Relaxed structures from a DFT study of these cases:
- a 2-atom Ta cluster on bare GaAs(110)
- a single Ta adatom on bare GaAs(110)
- a 3-atom Ta cluster on bare GaAs(110)

They can include metastable forms and reference structures, such as a clean host or a free molecule. Learned potentials proposed many of the starting structures, and made any amorphous part.

A slab (As30Ga30Ta, net moment 1 μB), relaxed in r2SCAN+rVV10 with the first 24 atoms held:
61
Lattice="11.9803 0 0 0 11.2952 0 0 0 27" pbc="T T F"
As 1.997 1.584 2
As 5.99 1.584 2
As 9.984 1.584 2
As 1.997 7.231 2
As 5.99 7.231 2
As 9.984 7.231 2
Ga 0 0.396 2.671
Ga 3.993 0.396 2.671
Ga 7.987 0.396 2.671
Ga 0 6.044 2.671
Ga 3.993 6.044 2.671
Ga 7.987 6.044 2.671
Ga 1.997 2.787 4.159
Ga 5.99 2.787 4.159
Ga 9.984 2.787 4.159
As 0 4.21 4.238
As 3.993 4.21 4.238
As 7.987 4.21 4.238
Ga 1.997 8.434 4.159
Ga 5.99 8.434 4.159
Ga 9.984 8.434 4.159
As 0 9.858 4.238
As 3.993 9.858 4.238
As 7.987 9.858 4.238
As 9.983 6.943 6.113
Ga 8.003 0.018 6.22
Ga 11.964 0.018 6.22
As 9.983 1.456 6.223
As 2.008 7.093 6.25
As 5.979 7.094 6.25
Ga 3.993 0.008 6.25
As 1.988 1.441 6.252
As 5.999 1.441 6.252
Ga 0.059 5.599 6.253
Ga 3.994 5.629 6.26
Ga 7.927 5.599 6.253
Ga 9.983 8.362 8.019
As 8.05 9.937 8.21
As 11.916 9.936 8.209
Ga 9.984 2.78 8.3
As 3.994 4.178 8.259
As 7.992 4.227 8.302
As 11.976 4.227 8.302
Ga 1.951 8.495 8.303
Ga 6.035 8.496 8.303
As 3.993 9.901 8.268
Ga 1.973 2.739 8.375
Ga 6.015 2.738 8.375
Ga 0.039 6.149 9.788
Ga 3.993 6.061 9.773
Ga 7.948 6.149 9.789
Ga 3.994 0.424 9.89
Ta 9.986 10.342 10.088
As 9.984 7.39 10.339
As 9.984 1.472 10.375
As 2.025 7.301 10.476
As 5.961 7.301 10.476
As 2.049 1.627 10.574
As 5.941 1.624 10.573
Ga 0.356 11.193 10.664
Ga 7.633 11.189 10.66

A slab (As30Ga30Ta, net moment 1 μB), relaxed in r2SCAN+rVV10 with the first 24 atoms held:
61
Lattice="11.9803 0 0 0 11.2952 0 0 0 27" pbc="T T F"
As 1.997 1.584 2
As 5.99 1.584 2
As 9.984 1.584 2
As 1.997 7.231 2
As 5.99 7.231 2
As 9.984 7.231 2
Ga 0 0.396 2.671
Ga 3.993 0.396 2.671
Ga 7.987 0.396 2.671
Ga 0 6.044 2.671
Ga 3.993 6.044 2.671
Ga 7.987 6.044 2.671
Ga 1.997 2.787 4.159
Ga 5.99 2.787 4.159
Ga 9.984 2.787 4.159
As 0 4.21 4.238
As 3.993 4.21 4.238
As 7.987 4.21 4.238
Ga 1.997 8.434 4.159
Ga 5.99 8.434 4.159
Ga 9.984 8.434 4.159
As 0 9.858 4.238
As 3.993 9.858 4.238
As 7.987 9.858 4.238
As 5.99 6.94 6.111
Ga 4.009 0.019 6.219
Ga 7.971 0.02 6.219
As 5.99 1.457 6.222
As 9.995 7.092 6.248
Ga 0 0.008 6.251
As 2.005 1.441 6.253
As 9.974 1.442 6.253
Ga 0.001 5.629 6.26
Ga 3.933 5.598 6.254
Ga 8.047 5.598 6.254
As 1.986 7.095 6.251
Ga 5.991 8.362 8.013
As 4.059 9.935 8.208
As 7.922 9.936 8.208
Ga 5.99 2.779 8.301
As 0.001 4.179 8.26
As 3.999 4.228 8.303
As 7.982 4.227 8.304
Ga 2.042 8.496 8.303
Ga 9.937 8.494 8.302
As 11.979 9.901 8.268
Ga 2.022 2.74 8.376
Ga 9.959 2.74 8.376
Ga 0 6.062 9.773
Ga 8.026 6.15 9.789
Ga 3.955 6.151 9.788
Ga -0.001 0.425 9.892
Ta 5.989 10.34 10.085
As 5.99 7.392 10.337
As 5.99 1.472 10.377
As 1.968 7.302 10.476
As 10.013 7.302 10.477
As 1.945 1.627 10.575
As 10.033 1.626 10.575
Ga 3.64 11.195 10.668
Ga 8.339 11.193 10.666

A slab (As30Ga30Ta, net moment 1 μB), relaxed in PBEsol with the first 24 atoms held:
61
Lattice="11.9803 0 0 0 11.2952 0 0 0 27" pbc="T T F"
As 1.997 1.584 2
As 5.99 1.584 2
As 9.984 1.584 2
As 1.997 7.231 2
As 5.99 7.231 2
As 9.984 7.231 2
Ga 0 0.396 2.671
Ga 3.993 0.396 2.671
Ga 7.987 0.396 2.671
Ga 0 6.044 2.671
Ga 3.993 6.044 2.671
Ga 7.987 6.044 2.671
Ga 1.997 2.787 4.159
Ga 5.99 2.787 4.159
Ga 9.984 2.787 4.159
As 0 4.21 4.238
As 3.993 4.21 4.238
As 7.987 4.21 4.238
Ga 1.997 8.434 4.159
Ga 5.99 8.434 4.159
Ga 9.984 8.434 4.159
As 0 9.858 4.238
As 3.993 9.858 4.238
As 7.987 9.858 4.238
As 9.984 6.92 6.105
Ga 3.993 0.017 6.25
Ga 8.003 0.042 6.2
Ga 11.964 0.042 6.201
As 9.984 1.478 6.235
As 1.991 1.458 6.262
As 5.996 1.458 6.262
Ga 0.066 5.583 6.27
Ga 3.993 5.625 6.27
Ga 7.921 5.583 6.269
As 2.006 7.092 6.254
As 5.98 7.092 6.253
Ga 9.983 8.341 8.007
As 8.058 9.954 8.189
As 11.909 9.953 8.189
Ga 9.983 2.764 8.347
As 3.994 4.18 8.282
As 7.995 4.229 8.337
As 11.972 4.228 8.337
Ga 1.943 8.498 8.301
Ga 6.044 8.499 8.301
As 3.993 9.898 8.261
Ga 1.973 2.732 8.409
Ga 6.014 2.732 8.409
Ga 3.994 6.095 9.768
Ga 0.039 6.188 9.79
Ga 7.949 6.189 9.79
Ga 3.993 0.423 9.881
Ta 9.983 10.314 10.01
As 9.983 1.432 10.432
As 9.985 7.448 10.367
As 2.028 7.342 10.494
As 5.96 7.342 10.494
As 2.038 1.601 10.602
As 5.948 1.6 10.603
Ga 0.353 11.138 10.653
Ga 7.633 11.136 10.654

A slab (As30Ga30Ta, net moment 1 μB), relaxed in rev-vdW-DF2 with the first 24 atoms held:
61
Lattice="11.9803 0 0 0 11.2952 0 0 0 27" pbc="T T F"
As 1.997 1.584 2
As 5.99 1.584 2
As 9.984 1.584 2
As 1.997 7.231 2
As 5.99 7.231 2
As 9.984 7.231 2
Ga 0 0.396 2.671
Ga 3.993 0.396 2.671
Ga 7.987 0.396 2.671
Ga 0 6.044 2.671
Ga 3.993 6.044 2.671
Ga 7.987 6.044 2.671
Ga 1.997 2.787 4.159
Ga 5.99 2.787 4.159
Ga 9.984 2.787 4.159
As 0 4.21 4.238
As 3.993 4.21 4.238
As 7.987 4.21 4.238
Ga 1.997 8.434 4.159
Ga 5.99 8.434 4.159
Ga 9.984 8.434 4.159
As 0 9.858 4.238
As 3.993 9.858 4.238
As 7.987 9.858 4.238
As 9.984 6.93 6.143
Ga 8.003 0.016 6.248
Ga 11.964 0.016 6.248
Ga 3.993 0.003 6.292
As 1.989 1.458 6.3
As 5.998 1.457 6.3
As 9.984 1.474 6.265
Ga 0.07 5.577 6.306
Ga 3.993 5.619 6.309
Ga 7.917 5.577 6.305
As 2.007 7.109 6.3
As 5.979 7.109 6.299
Ga 9.984 8.322 8.092
As 3.994 4.175 8.343
As 8.063 9.965 8.29
As 11.904 9.965 8.29
Ga 9.984 2.724 8.425
As 7.999 4.224 8.394
As 11.968 4.224 8.395
Ga 1.95 8.493 8.4
Ga 6.037 8.493 8.4
As 3.993 9.925 8.356
Ga 1.966 2.713 8.489
Ga 6.021 2.713 8.489
Ga 3.993 6.056 9.906
Ga 0.045 6.154 9.922
Ga 7.942 6.154 9.922
Ga 3.993 0.437 10.05
Ta 9.984 10.323 10.111
As 9.984 7.435 10.484
As 9.984 1.457 10.572
As 2.031 7.341 10.633
As 5.956 7.341 10.633
As 2.027 1.649 10.747
As 5.96 1.649 10.747
Ga 0.357 11.128 10.874
Ga 7.63 11.129 10.873

A slab (As30Ga30Ta2), relaxed in r2SCAN+rVV10 with the first 24 atoms held:
62
Lattice="11.9803 0 0 0 11.2952 0 0 0 27" pbc="T T F"
As 1.997 1.584 2
As 5.99 1.584 2
As 9.984 1.584 2
As 1.997 7.231 2
As 5.99 7.231 2
As 9.984 7.231 2
Ga 0 0.396 2.671
Ga 3.993 0.396 2.671
Ga 7.987 0.396 2.671
Ga 0 6.044 2.671
Ga 3.993 6.044 2.671
Ga 7.987 6.044 2.671
Ga 1.997 2.787 4.159
Ga 5.99 2.787 4.159
Ga 9.984 2.787 4.159
As 0 4.21 4.238
As 3.993 4.21 4.238
As 7.987 4.21 4.238
Ga 1.997 8.434 4.159
Ga 5.99 8.434 4.159
Ga 9.984 8.434 4.159
As 0 9.858 4.238
As 3.993 9.858 4.238
As 7.987 9.858 4.238
Ga 3.988 0.095 6.125
As 6.023 6.954 6.099
Ga 7.984 0.052 6.184
As 5.992 1.463 6.213
Ga 3.977 5.617 6.234
Ga 0.003 0.027 6.254
As 1.982 1.511 6.29
As 9.991 1.48 6.288
Ga 7.988 5.491 6.312
Ga 11.977 5.664 6.26
As 2.01 7.102 6.258
As 9.943 7.055 6.266
As 4.009 10.018 8.136
As 8.07 10.051 8.246
As 4.03 4.26 8.261
As 11.945 4.291 8.318
Ga 6.08 7.901 8.263
Ga 10.005 8.494 8.291
Ga 2.002 8.554 8.273
As 0.02 9.964 8.302
Ga 2.006 2.876 8.441
As 7.821 4.055 8.357
Ga 5.77 2.486 8.466
Ga 9.938 2.765 8.464
Ga 7.729 6.11 9.654
Ga 4.283 6.186 9.686
Ga 4.511 0.619 9.82
Ga 0.267 0.508 9.924
Ga 0.044 6.188 9.869
Ta 4.553 8.74 10.213
Ta 7.471 8.726 10.304
As 2.306 1.629 10.534
As 9.867 7.238 10.463
As 2.1 7.451 10.504
As 10.216 1.644 10.641
Ga 8.839 10.921 10.67
As 6.024 6.787 11.478
As 5.855 10.537 11.452

A slab (As30Ga30Ta2), relaxed in PBEsol with the first 24 atoms held:
62
Lattice="11.9803 0 0 0 11.2952 0 0 0 27" pbc="T T F"
As 1.997 1.584 2
As 5.99 1.584 2
As 9.984 1.584 2
As 1.997 7.231 2
As 5.99 7.231 2
As 9.984 7.231 2
Ga 0 0.396 2.671
Ga 3.993 0.396 2.671
Ga 7.987 0.396 2.671
Ga 0 6.044 2.671
Ga 3.993 6.044 2.671
Ga 7.987 6.044 2.671
Ga 1.997 2.787 4.159
Ga 5.99 2.787 4.159
Ga 9.984 2.787 4.159
As 0 4.21 4.238
As 3.993 4.21 4.238
As 7.987 4.21 4.238
Ga 1.997 8.434 4.159
Ga 5.99 8.434 4.159
Ga 9.984 8.434 4.159
As 0 9.858 4.238
As 3.993 9.858 4.238
As 7.987 9.858 4.238
Ga 3.985 0.112 6.116
As 6.025 6.946 6.089
Ga 7.992 0.073 6.165
As 5.995 1.475 6.219
Ga 3.976 5.615 6.242
Ga 0.004 0.023 6.261
As 1.975 1.522 6.302
As 10.002 1.493 6.298
Ga 7.992 5.487 6.323
Ga 11.978 5.67 6.266
As 2.014 7.109 6.269
As 9.938 7.064 6.278
As 4.034 10.016 8.122
Ga 6.066 7.918 8.248
As 8.037 10.067 8.233
As 4.037 4.252 8.276
As 11.944 4.298 8.331
Ga 9.986 8.495 8.319
Ga 2.016 8.558 8.293
As 0.016 9.961 8.316
As 7.813 4.034 8.361
Ga 5.766 2.462 8.488
Ga 9.943 2.76 8.489
Ga 2.005 2.873 8.466
Ga 7.684 6.11 9.623
Ga 4.312 6.207 9.666
Ga 4.525 0.583 9.841
Ga 0.281 0.517 9.923
Ga 0.059 6.237 9.856
Ta 4.552 8.749 10.208
Ta 7.516 8.718 10.262
As 9.839 7.238 10.492
As 2.116 7.502 10.546
As 2.328 1.618 10.557
As 10.234 1.647 10.671
Ga 8.876 10.9 10.679
As 6.037 6.849 11.482
As 5.893 10.504 11.46

A slab (As30Ga30Ta2), relaxed in rev-vdW-DF2 with the first 24 atoms held:
62
Lattice="11.9803 0 0 0 11.2952 0 0 0 27" pbc="T T F"
As 1.997 1.584 2
As 5.99 1.584 2
As 9.984 1.584 2
As 1.997 7.231 2
As 5.99 7.231 2
As 9.984 7.231 2
Ga 0 0.396 2.671
Ga 3.993 0.396 2.671
Ga 7.987 0.396 2.671
Ga 0 6.044 2.671
Ga 3.993 6.044 2.671
Ga 7.987 6.044 2.671
Ga 1.997 2.787 4.159
Ga 5.99 2.787 4.159
Ga 9.984 2.787 4.159
As 0 4.21 4.238
As 3.993 4.21 4.238
As 7.987 4.21 4.238
Ga 1.997 8.434 4.159
Ga 5.99 8.434 4.159
Ga 9.984 8.434 4.159
As 0 9.858 4.238
As 3.993 9.858 4.238
As 7.987 9.858 4.238
As 6.027 6.957 6.133
Ga 7.974 0.046 6.215
Ga 4.002 0.096 6.159
Ga 0.004 0.026 6.283
As 1.985 1.517 6.33
As 6 1.497 6.269
As 9.989 1.487 6.33
Ga 3.976 5.597 6.287
Ga 11.971 5.662 6.306
As 2.011 7.112 6.307
As 9.936 7.087 6.336
Ga 8.002 5.478 6.367
As 4.038 10.02 8.218
As 4.049 4.21 8.329
Ga 6.064 7.976 8.291
As 7.845 4.041 8.446
As 11.948 4.269 8.377
Ga 9.97 8.534 8.413
Ga 1.994 8.558 8.36
As 0.01 10 8.37
As 7.973 10.092 8.352
Ga 2.004 2.836 8.533
Ga 5.81 2.422 8.612
Ga 9.958 2.72 8.565
Ga 7.729 6.117 9.753
Ga 4.318 6.156 9.754
Ga 4.569 0.565 10.043
Ga 0.035 6.165 10.008
Ga 0.288 0.5 10.079
Ta 4.485 8.683 10.302
Ta 7.465 8.676 10.396
As 2.343 1.645 10.688
As 9.914 7.421 10.692
As 2.045 7.596 10.684
As 10.221 1.661 10.808
Ga 8.838 10.887 10.881
As 6.023 6.816 11.628
As 5.761 10.384 11.716

A slab (As30Ga30Ta3, net moment 1 μB), relaxed in r2SCAN+rVV10 with the first 24 atoms held:
63
Lattice="11.9803 0 0 0 11.2952 0 0 0 27" pbc="T T F"
As 1.997 1.584 2
As 5.99 1.584 2
As 9.984 1.584 2
As 1.997 7.231 2
As 5.99 7.231 2
As 9.984 7.231 2
Ga 0 0.396 2.671
Ga 3.993 0.396 2.671
Ga 7.987 0.396 2.671
Ga 0 6.044 2.671
Ga 3.993 6.044 2.671
Ga 7.987 6.044 2.671
Ga 1.997 2.787 4.159
Ga 5.99 2.787 4.159
Ga 9.984 2.787 4.159
As 0 4.21 4.238
As 3.993 4.21 4.238
As 7.987 4.21 4.238
Ga 1.997 8.434 4.159
Ga 5.99 8.434 4.159
Ga 9.984 8.434 4.159
As 0 9.858 4.238
As 3.993 9.858 4.238
As 7.987 9.858 4.238
Ga 3.989 0.119 6.101
As 5.995 6.987 6.099
Ga 0.057 0.017 6.224
Ga 7.967 0.068 6.155
As 5.986 1.482 6.193
Ga 3.958 5.608 6.249
As 9.996 1.427 6.284
As 1.999 1.533 6.3
Ga 7.987 5.546 6.294
Ga 0.026 5.583 6.283
As 2.007 7.087 6.327
As 9.983 7.057 6.298
Ga 6.097 8.08 8.199
As 8.005 10.014 8.183
As 3.868 10.237 8.194
As 7.834 4.077 8.309
As 11.892 4.121 8.333
As 3.995 4.346 8.334
Ga 9.978 8.565 8.315
As 0.061 9.971 8.26
Ga 5.776 2.621 8.384
Ga 9.886 2.684 8.444
Ga 2.033 2.814 8.522
Ga 1.459 7.936 8.664
Ga 11.735 6.29 9.419
Ga 7.532 6.111 9.571
Ga 4.586 6.371 9.607
Ga 4.801 0.762 9.833
Ta 1.999 10.679 9.91
Ta 7.545 8.655 10.287
Ta 4.569 8.96 10.252
As 9.736 7.231 10.469
Ga 8.512 11.019 10.629
Ga 11.671 0.329 10.696
As 2.573 1.717 10.702
As 9.739 1.79 10.734
As 2.204 8.516 11.155
As 6.025 10.655 11.508
As 6.043 6.946 11.57

A slab (As30Ga30Ta3, net moment 1 μB), relaxed in PBEsol with the first 24 atoms held:
63
Lattice="11.9803 0 0 0 11.2952 0 0 0 27" pbc="T T F"
As 1.997 1.584 2
As 5.99 1.584 2
As 9.984 1.584 2
As 1.997 7.231 2
As 5.99 7.231 2
As 9.984 7.231 2
Ga 0 0.396 2.671
Ga 3.993 0.396 2.671
Ga 7.987 0.396 2.671
Ga 0 6.044 2.671
Ga 3.993 6.044 2.671
Ga 7.987 6.044 2.671
Ga 1.997 2.787 4.159
Ga 5.99 2.787 4.159
Ga 9.984 2.787 4.159
As 0 4.21 4.238
As 3.993 4.21 4.238
As 7.987 4.21 4.238
Ga 1.997 8.434 4.159
Ga 5.99 8.434 4.159
Ga 9.984 8.434 4.159
As 0 9.858 4.238
As 3.993 9.858 4.238
As 7.987 9.858 4.238
Ga 3.984 0.132 6.08
Ga 7.98 0.09 6.135
As 5.992 6.993 6.105
Ga 0.057 0.008 6.234
As 5.985 1.486 6.197
As 10.011 1.444 6.294
As 1.99 1.539 6.308
Ga 7.986 5.546 6.312
Ga 0.023 5.585 6.301
Ga 3.964 5.599 6.257
As 2.013 7.086 6.328
As 9.982 7.065 6.309
Ga 6.018 8.168 8.177
As 7.986 10.029 8.165
As 3.822 10.237 8.166
As 7.819 4.054 8.321
As 3.991 4.33 8.346
Ga 9.972 8.567 8.336
As 0.066 9.969 8.281
Ga 5.762 2.595 8.399
As 11.899 4.152 8.368
Ga 9.897 2.7 8.462
Ga 2.024 2.8 8.539
Ga 1.591 8.009 8.661
Ga 11.799 6.38 9.42
Ga 7.41 6.115 9.523
Ga 4.602 6.387 9.572
Ga 4.795 0.72 9.845
Ta 2.022 10.735 9.906
Ta 7.582 8.659 10.24
Ta 4.524 8.97 10.256
As 9.669 7.177 10.448
Ga 11.716 0.398 10.647
Ga 8.566 11.002 10.62
As 2.607 1.74 10.742
As 9.739 1.805 10.756
As 2.175 8.607 11.2
As 6.046 10.6 11.502
As 6.024 7.063 11.572

A slab (As30Ga30Ta3, net moment 1 μB), relaxed in rev-vdW-DF2 with the first 24 atoms held:
63
Lattice="11.9803 0 0 0 11.2952 0 0 0 27" pbc="T T F"
As 1.997 1.584 2
As 5.99 1.584 2
As 9.984 1.584 2
As 1.997 7.231 2
As 5.99 7.231 2
As 9.984 7.231 2
Ga 0 0.396 2.671
Ga 3.993 0.396 2.671
Ga 7.987 0.396 2.671
Ga 0 6.044 2.671
Ga 3.993 6.044 2.671
Ga 7.987 6.044 2.671
Ga 1.997 2.787 4.159
Ga 5.99 2.787 4.159
Ga 9.984 2.787 4.159
As 0 4.21 4.238
As 3.993 4.21 4.238
As 7.987 4.21 4.238
Ga 1.997 8.434 4.159
Ga 5.99 8.434 4.159
Ga 9.984 8.434 4.159
As 0 9.858 4.238
As 3.993 9.858 4.238
As 7.987 9.858 4.238
Ga 3.973 0.101 6.138
Ga 7.978 0.065 6.185
As 5.979 1.482 6.235
As 5.989 7.015 6.15
As 10.013 1.437 6.343
As 1.984 1.539 6.341
Ga 0.018 5.588 6.341
Ga 3.957 5.601 6.279
Ga 7.989 5.555 6.335
Ga 0.059 11.266 6.299
As 2.012 7.104 6.365
As 9.98 7.09 6.351
Ga 6.025 8.128 8.282
As 7.965 10.06 8.288
As 3.8 10.259 8.291
As 7.831 4.072 8.366
As 11.898 4.17 8.441
As 3.997 4.312 8.376
Ga 9.972 8.567 8.439
As 0.103 9.947 8.386
Ga 5.797 2.58 8.473
Ga 9.901 2.691 8.549
Ga 2.009 2.796 8.603
Ga 1.72 8.005 8.785
Ga 11.896 6.379 9.617
Ga 7.484 6.104 9.662
Ga 4.479 6.355 9.687
Ga 4.848 0.747 10.011
Ta 1.995 10.818 10.044
Ta 7.541 8.67 10.369
Ta 4.454 8.938 10.365
As 9.701 7.189 10.601
Ga 11.702 0.514 10.849
Ga 8.624 10.985 10.8
As 2.626 1.822 10.873
As 9.673 1.891 10.905
As 2.148 8.762 11.45
As 5.984 6.974 11.678
As 5.997 10.53 11.678
